Relaxed structures: P-3m1 MgBr2(0001) on R-3m B(10-11)

7 cells of MgBr2(0001) on 4 of B(10-11), with [1-540] along [1-210]; the film is strained by +0.5% and −3.2% in the plane and +1.2% along its normal. The learned potential PET-MAD placed the film on the substrate, for up to three pairs of terminations. DFT then relaxed up to 6 Å on each side of the interface, with the rest of the substrate held and the rest of the film rigid, and the same atoms of each slab alone.

The interface (192 B, 42 Br and 21 Mg atoms), relaxed in r2SCAN+rVV10:
255
Lattice="9.792 0 0 -4.896 8.805 0 0 0 46.08" pbc="T T F"
B 2.449 1.077 6.539
B 7.345 1.077 6.539
B 0.001 5.48 6.539
B 4.897 5.48 6.539
B 2.45 2.673 6.587
B 7.346 2.673 6.587
B 0.002 7.075 6.587
B 4.898 7.075 6.587
B -0.899 1.881 6.976
B 0.896 1.88 6.975
B 3.997 1.881 6.976
B 5.792 1.88 6.975
B -3.347 6.283 6.976
B -1.552 6.282 6.975
B 1.549 6.283 6.976
B 3.344 6.282 6.975
B 1.558 0.407 7.834
B 3.336 0.406 7.835
B 6.454 0.407 7.834
B 8.232 0.406 7.835
B -0.89 4.809 7.834
B 0.888 4.809 7.835
B 4.006 4.809 7.834
B 5.784 4.809 7.835
B -1.572 3.313 7.901
B 1.574 3.313 7.9
B 3.324 3.313 7.901
B 6.47 3.313 7.9
B -4.02 7.715 7.901
B -0.874 7.715 7.9
B 0.876 7.715 7.901
B 4.022 7.715 7.9
B -1.005 1.838 8.767
B 1.007 1.838 8.766
B 3.891 1.838 8.767
B 5.903 1.838 8.766
B -3.453 6.241 8.767
B -1.441 6.24 8.766
B 1.443 6.241 8.767
B 3.455 6.24 8.766
B 2.448 0.91 9.25
B 7.344 0.91 9.25
B 2.448 2.693 9.337
B 7.344 2.693 9.337
B 0 5.313 9.25
B 4.896 5.313 9.25
B 0 7.095 9.337
B 4.896 7.095 9.337
B 0.001 2.365 10.373
B 4.897 2.365 10.373
B -2.447 6.767 10.373
B 2.449 6.767 10.373
B 0 4.169 10.466
B 4.896 4.169 10.466
B -2.448 8.572 10.466
B 2.448 8.572 10.466
B -1.443 3.222 10.949
B 1.443 3.222 10.949
B 3.453 3.222 10.949
B 6.339 3.222 10.949
B -3.891 7.624 10.949
B -1.005 7.624 10.949
B 1.005 7.624 10.949
B 3.891 7.624 10.949
B -0.871 1.752 11.796
B 0.871 1.752 11.796
B 4.025 1.752 11.796
B 5.767 1.752 11.796
B -3.319 6.155 11.796
B -1.577 6.155 11.796
B 1.577 6.155 11.796
B 3.319 6.155 11.796
B 1.577 0.247 11.876
B 3.319 0.247 11.876
B 6.473 0.247 11.876
B 8.215 0.247 11.876
B -0.871 4.649 11.876
B 0.871 4.649 11.876
B 4.025 4.649 11.876
B 5.767 4.649 11.876
B -1.443 3.18 12.723
B 1.443 3.18 12.723
B 3.453 3.18 12.723
B 6.339 3.18 12.723
B -3.891 7.582 12.723
B -1.005 7.582 12.723
B 1.005 7.582 12.723
B 3.891 7.582 12.723
B 0 2.237 13.225
B 4.896 2.237 13.225
B -2.448 6.639 13.225
B 2.448 6.639 13.225
B 0 4.024 13.317
B 4.896 4.024 13.317
B -2.448 8.427 13.317
B 2.448 8.427 13.317
B 2.448 3.739 14.371
B 7.344 3.739 14.371
B 0 8.141 14.371
B 4.896 8.141 14.371
B 0 1.123 14.463
B 4.896 1.123 14.463
B -2.448 5.526 14.463
B 2.448 5.526 14.463
B 1.443 0.18 14.965
B 3.453 0.18 14.965
B 6.339 0.18 14.965
B 8.349 0.18 14.965
B -1.005 4.583 14.965
B 1.005 4.583 14.965
B 3.891 4.583 14.965
B 5.901 4.583 14.965
B -1.577 3.114 15.812
B 1.577 3.114 15.812
B 3.319 3.114 15.812
B 6.473 3.114 15.812
B -4.025 7.516 15.812
B -0.871 7.516 15.812
B 0.871 7.516 15.812
B 4.025 7.516 15.812
B -0.871 1.608 15.892
B 0.871 1.608 15.892
B 4.025 1.608 15.892
B 5.767 1.608 15.892
B -3.319 6.01 15.892
B -1.577 6.01 15.892
B 1.577 6.01 15.892
B 3.319 6.01 15.892
B 1.443 0.139 16.739
B 3.453 0.139 16.739
B 6.339 0.139 16.739
B 8.349 0.139 16.739
B -1.005 4.541 16.739
B 1.005 4.541 16.739
B 3.891 4.541 16.739
B 5.901 4.541 16.739
B 2.447 3.598 17.234
B 7.343 3.599 17.235
B 0 8.001 17.235
B 4.896 8.002 17.235
B 0 0.982 17.33
B 4.896 0.981 17.33
B -2.447 5.384 17.329
B 2.447 5.383 17.33
B 2.446 0.698 18.38
B 7.344 0.698 18.376
B -0.002 5.101 18.377
B 4.896 5.101 18.371
B 2.446 2.475 18.465
B 7.343 2.474 18.465
B 0 6.879 18.468
B 4.896 6.875 18.463
B 5.901 1.535 18.947
B 3.45 5.939 18.949
B 1.001 1.537 18.955
B 3.89 1.535 18.955
B 8.784 1.538 18.95
B -1.443 5.941 18.952
B 1.439 5.939 18.95
B 6.341 5.938 18.952
B 1.573 0.08 19.837
B 3.321 0.077 19.834
B 6.472 0.078 19.835
B 8.22 0.077 19.831
B -0.875 4.481 19.838
B 0.874 4.478 19.829
B 4.022 4.478 19.823
B 5.77 4.474 19.819
B -1.568 2.972 19.889
B 1.558 2.974 19.88
B 3.331 2.97 19.883
B 6.45 2.973 19.879
B -4.011 7.376 19.883
B -0.889 7.378 19.883
B 0.885 7.373 19.893
B 4.002 7.379 19.873
B 5.812 1.504 20.742
B 8.871 1.506 20.742
B -1.531 5.911 20.747
B 1.527 5.903 20.745
B 3.364 5.903 20.749
B 0.912 1.509 20.755
B 3.979 1.507 20.755
B 6.426 5.901 20.752
B 2.447 0.723 21.142
B 7.342 0.723 21.145
B 0.001 5.124 21.142
B 4.896 5.113 21.127
B 2.443 2.312 21.182
B 7.337 2.302 21.186
B -0.002 6.704 21.187
B 4.89 6.698 21.162
Br 2.079 3.66 24.141
Br 5.577 2.424 24.212
Br -1.446 4.868 24.218
Br 1.39 7.444 24.169
Br -2.132 8.645 24.177
Br 9.102 1.108 24.251
Br 4.891 6.192 24.311
Mg 6.968 0.716 25.719
Mg 3.47 1.971 25.675
Mg -0.028 3.214 25.706
Mg 2.759 5.753 25.725
Mg -0.724 6.984 25.685
Mg 6.274 4.468 25.786
Mg -4.216 8.266 25.802
Br 4.848 0.281 27.206
Br 1.393 1.565 27.241
Br 4.135 4.049 27.244
Br 0.662 5.311 27.216
Br 7.668 2.786 27.268
Br -2.802 6.577 27.274
Br 3.436 7.837 27.275
Br 9.015 1.101 30.522
Br 5.518 2.359 30.522
Br 2.021 3.617 30.522
Br -1.476 4.875 30.522
Br 4.819 6.133 30.522
Br 1.321 7.391 30.522
Br -2.176 8.649 30.522
Mg 6.911 0.679 32.04
Mg 3.414 1.937 32.04
Mg -0.083 3.195 32.04
Mg 6.212 4.452 32.04
Mg 2.714 5.71 32.04
Mg -0.783 6.968 32.04
Mg -4.28 8.226 32.04
Br 4.806 0.257 33.558
Br 1.309 1.515 33.558
Br 7.604 2.773 33.558
Br 4.107 4.031 33.558
Br 0.61 5.289 33.558
Br -2.887 6.547 33.558
Br 3.407 7.805 33.558
Br 8.982 1.089 36.866
Br 5.484 2.347 36.866
Br 1.987 3.605 36.866
Br -1.51 4.863 36.866
Br 4.785 6.121 36.866
Br 1.288 7.378 36.866
Br -2.209 8.636 36.866
Mg 6.873 0.664 38.382
Mg 3.376 1.922 38.382
Mg -0.121 3.18 38.382
Mg 6.174 4.438 38.382
Mg 2.677 5.696 38.382
Mg -0.82 6.954 38.382
Mg -4.317 8.211 38.382
Br 4.767 0.24 39.906
Br 1.27 1.498 39.906
Br 7.565 2.756 39.906
Br 4.068 4.014 39.906
Br 0.571 5.272 39.906
Br -2.926 6.529 39.906
Br 3.369 7.787 39.906

The strained slab of P-3m1 MgBr2(0001) alone (42 Br and 21 Mg atoms), relaxed in r2SCAN+rVV10:
63
Lattice="9.792 0 0 -4.896 8.805 0 0 0 28.8" pbc="T T F"
Br 9.072 1.161 6.543
Br 5.574 2.417 6.541
Br 2.075 3.677 6.542
Br -1.421 4.931 6.542
Br 4.875 6.192 6.543
Br 1.379 7.448 6.542
Br -2.118 8.704 6.541
Mg 6.961 0.738 8.064
Mg 3.464 1.996 8.063
Mg -0.032 3.254 8.065
Mg 6.262 4.511 8.065
Mg 2.766 5.771 8.067
Mg -0.731 7.026 8.064
Mg -4.228 8.286 8.065
Br 4.857 0.311 9.58
Br 1.36 1.571 9.582
Br 7.655 2.827 9.58
Br 4.156 4.085 9.58
Br 0.661 5.343 9.583
Br -2.836 6.601 9.58
Br 3.458 7.861 9.58
Br 9.016 1.129 12.876
Br 5.519 2.387 12.876
Br 2.022 3.645 12.876
Br -1.475 4.903 12.876
Br 4.819 6.161 12.876
Br 1.322 7.418 12.876
Br -2.175 8.676 12.876
Mg 6.912 0.707 14.394
Mg 3.415 1.964 14.394
Mg -0.083 3.222 14.394
Mg 6.212 4.48 14.394
Mg 2.715 5.738 14.394
Mg -0.782 6.996 14.394
Mg -4.279 8.254 14.394
Br 4.807 0.285 15.912
Br 1.31 1.543 15.912
Br 7.605 2.801 15.912
Br 4.108 4.059 15.912
Br 0.611 5.316 15.912
Br -2.887 6.574 15.912
Br 3.408 7.832 15.912
Br 8.982 1.117 19.219
Br 5.485 2.375 19.219
Br 1.988 3.632 19.219
Br -1.509 4.89 19.219
Br 4.786 6.148 19.219
Br 1.289 7.406 19.219
Br -2.208 8.664 19.219
Mg 6.874 0.692 20.735
Mg 3.377 1.95 20.735
Mg -0.12 3.208 20.735
Mg 6.175 4.466 20.735
Mg 2.677 5.723 20.735
Mg -0.82 6.981 20.735
Mg -4.317 8.239 20.735
Br 4.768 0.268 22.259
Br 1.271 1.526 22.259
Br 7.566 2.784 22.259
Br 4.069 4.041 22.259
Br 0.572 5.299 22.259
Br -2.925 6.557 22.259
Br 3.37 7.815 22.259
